Relaxed surfaces of Sc4V6C9 (Cm)

Miller indices refer to the conventional cell with roughly a = 15.9 Å, b = 3.0 Å, c = 8.7 Å, beta = 106.5°. A slab's termination, or an adsorbate's site, needn't be the most stable one. Unless it was free, the lattice is the bulk crystal's, which may come from another functional.

A (001) slab (18 C, 8 Sc and 12 V atoms), relaxed in r2SCAN with the first 17 atoms held:
38
Lattice="3.0246 0 0 -1.5123 7.9632 0 0 0 30.7965" pbc="T T F"
C 0 4.043 12.026
Sc 1.512 5.638 12.45
C 0 7.274 12.865
V 0 0.704 13.085
C 1.512 2.075 13.629
V 0 3.464 14.055
C 1.512 4.832 14.585
Sc 0 6.348 14.976
Sc 1.512 1.53 15.82
C 0 2.988 16.279
V 1.512 4.362 16.717
C 0 5.716 17.116
Sc 1.512 7.313 17.59
C 1.512 0.944 17.998
V 0 2.338 18.35
C 1.512 3.797 18.698
V 0 5.181 19.125
Sc 1.512 4.119 7.462
C 0 5.486 7.962
V 1.512 6.784 8.589
C 1.512 0.134 8.744
Sc 0 1.735 9.096
C 1.512 3.366 9.544
V 0 4.672 10.065
C 1.512 6.24 10.37
V 0 7.736 10.84
C 0 1.194 11.229
V 1.512 2.669 11.595
C 1.512 6.671 19.655
V 1.512 0.223 19.938
C 0 1.586 20.369
Sc 1.512 3.211 20.825
C 0 4.791 21.376
V 1.512 6.23 21.481
C 0 7.581 22.003
V 0 0.987 22.208
C 1.512 2.284 22.959
Sc 0 3.71 23.404

A (510) slab (45 C, 20 Sc and 30 V atoms), relaxed in r2SCAN with the first 19 atoms held:
95
Lattice="8.7277 0 0 2.256 10.747 0 0 0 23.7276" pbc="T T F"
C 8.798 6.561 11.749
C 6.406 0.014 11.847
V 4.325 4.345 11.814
C 2.247 4.385 11.775
Sc 8.744 4.386 11.775
C 6.567 8.678 11.781
V 8.677 8.665 11.794
Sc 2.249 2.137 11.872
V 6.273 2.122 11.888
C 4.387 2.151 11.859
C 4.308 6.439 11.87
Sc 6.522 6.442 11.867
V 2.248 6.452 11.856
C 2.217 8.541 11.917
V 4.387 8.567 11.891
V 6.577 10.722 11.885
Sc 10.918 10.691 11.916
C 6.456 4.179 11.979
C 4.444 10.652 11.954
Sc 0.064 0.179 7.184
C 2.311 0.155 7.403
C 8.838 2.34 7.418
Sc 6.513 2.208 7.469
C 6.605 4.46 7.529
Sc 2.205 6.421 7.466
C 8.671 6.539 7.547
Sc 4.552 8.621 7.462
C 4.293 2.203 7.603
C 2.247 4.283 7.582
C 4.486 6.361 7.566
C 8.702 10.637 7.571
V 2.266 2.275 7.736
V 8.733 4.395 7.692
C 6.663 8.64 7.661
V 4.312 0.155 7.778
V 4.362 4.335 7.809
V 6.594 6.403 7.766
V 8.506 8.664 7.815
C 2.218 2.246 9.625
Sc 8.703 2.192 9.625
C 8.811 4.418 9.595
C 4.361 0.044 9.744
C 4.303 4.325 9.723
V 2.238 4.384 9.742
C 2.211 6.45 9.717
C 6.557 6.536 9.651
V 8.825 6.525 9.73
C 4.434 8.529 9.722
Sc 2.204 8.607 9.731
C 8.669 8.651 9.726
Sc 4.458 10.74 9.715
V 6.302 0.047 9.796
C 6.451 2.043 9.773
V 4.356 2.185 9.777
Sc 6.519 4.29 9.763
V 4.327 6.476 9.771
V 6.523 8.598 9.771
V 4.337 2.068 13.947
V 4.285 6.474 13.927
V 2.18 8.557 13.946
V 8.664 10.738 13.935
C 4.328 0.039 13.988
C 6.425 2.132 13.979
Sc 8.675 2.114 14.012
V 6.308 4.23 13.957
Sc 2.219 4.301 14.011
C 4.382 4.271 13.988
C 2.236 6.516 13.995
Sc 8.741 6.493 13.975
C 4.32 8.578 13.991
Sc 6.577 8.582 14.014
C 8.819 8.67 13.993
V 4.492 10.689 13.964
C 2.207 2.052 14.098
C 6.46 6.294 14.12
C 10.933 10.678 14.069
V 6.426 2.111 15.899
V 4.355 4.159 15.937
V 4.325 8.641 15.919
V 0.018 0 15.954
V 2.221 2.09 15.994
V 6.245 6.364 16.004
C 6.575 0.104 16.133
C 4.339 2.177 16.1
C 4.396 6.374 16.067
C 4.319 10.687 16.116
C 8.693 1.998 16.194
C 6.403 4.254 16.165
C 2.325 8.667 16.192
Sc 8.797 8.68 16.243
C 2.23 4.102 16.302
Sc 2.306 6.401 16.27
C 6.42 8.348 16.31
Sc 6.553 10.708 16.258
Sc 8.674 4.089 16.509

A (10-2) slab (45 C, 20 Sc and 30 V atoms), relaxed in r2SCAN with the first 19 atoms held:
95
Lattice="3.0246 0 0 0 30.5491 0 0 0 23.9678" pbc="T T F"
Sc 0 15.183 11.814
C 1.512 16.848 11.833
V 0 18.26 11.845
C 1.512 26.051 11.842
Sc 0 2.97 11.935
C 1.512 4.62 11.906
V 0 5.999 11.909
C 1.512 7.563 11.858
V 0 9.154 11.935
V 0 12.101 11.902
C 1.512 13.539 11.859
C 1.512 19.701 11.89
Sc 0 21.229 11.932
Sc 0 24.486 11.881
C 1.512 1.282 11.984
C 1.512 10.603 11.966
V 0 27.512 11.977
C 1.512 28.964 12.006
V 0 30.432 12.154
Sc 0 30.431 7.234
Sc 0 9.373 7.414
C 1.512 1.59 7.493
C 1.512 10.911 7.475
Sc 0 18.276 7.517
C 1.512 22.893 7.547
C 1.512 28.748 7.468
C 1.512 4.432 7.605
Sc 0 5.955 7.555
C 1.512 16.587 7.607
C 1.512 19.976 7.575
C 1.512 25.859 7.607
C 1.512 13.741 7.669
V 0 21.371 7.744
V 0 24.402 7.742
V 0 2.988 7.76
V 0 12.347 7.822
V 0 15.201 7.819
V 0 27.318 7.774
Sc 1.512 1.462 9.749
C 0 3.071 9.666
C 0 8.929 9.72
C 0 15.23 9.683
C 0 18.254 9.749
C 0 21.206 9.672
Sc 1.512 22.847 9.739
C 0 24.492 9.666
C 0 27.377 9.729
V 1.512 4.625 9.814
C 0 6.056 9.796
Sc 1.512 10.592 9.769
C 0 12.277 9.751
V 1.512 13.698 9.805
V 1.512 16.823 9.755
V 1.512 19.702 9.756
V 1.512 25.941 9.763
Sc 1.512 28.935 9.764
V 1.512 7.53 9.957
V 1.512 4.479 14.009
Sc 1.512 7.55 14.047
V 1.512 10.613 14.001
Sc 1.512 13.657 14.025
Sc 1.512 25.887 14.029
V 1.512 1.354 14.083
C 0 2.902 14.124
C 0 5.877 14.081
C 0 9.217 14.07
C 0 12.099 14.052
Sc 1.512 16.881 14.083
C 0 18.424 14.075
V 1.512 19.854 14.122
C 0 27.512 14.087
V 1.512 28.957 14.102
C 0 30.436 14.095
C 0 21.34 14.169
V 1.512 22.787 14.24
C 0 24.224 14.171
V 0 2.838 15.991
V 0 12.263 15.991
V 0 27.329 16.025
V 0 21.377 16.093
V 0 24.361 16.096
C 1.512 1.505 16.227
C 1.512 4.275 16.201
C 1.512 10.858 16.244
C 1.512 22.861 16.222
Sc 0 5.77 16.309
Sc 0 9.343 16.308
C 1.512 13.676 16.297
V 0 15.133 16.301
Sc 0 18.289 16.348
C 1.512 19.968 16.258
C 1.512 25.816 16.276
C 1.512 28.702 16.261
Sc 0 30.381 16.324
C 1.512 16.488 16.368
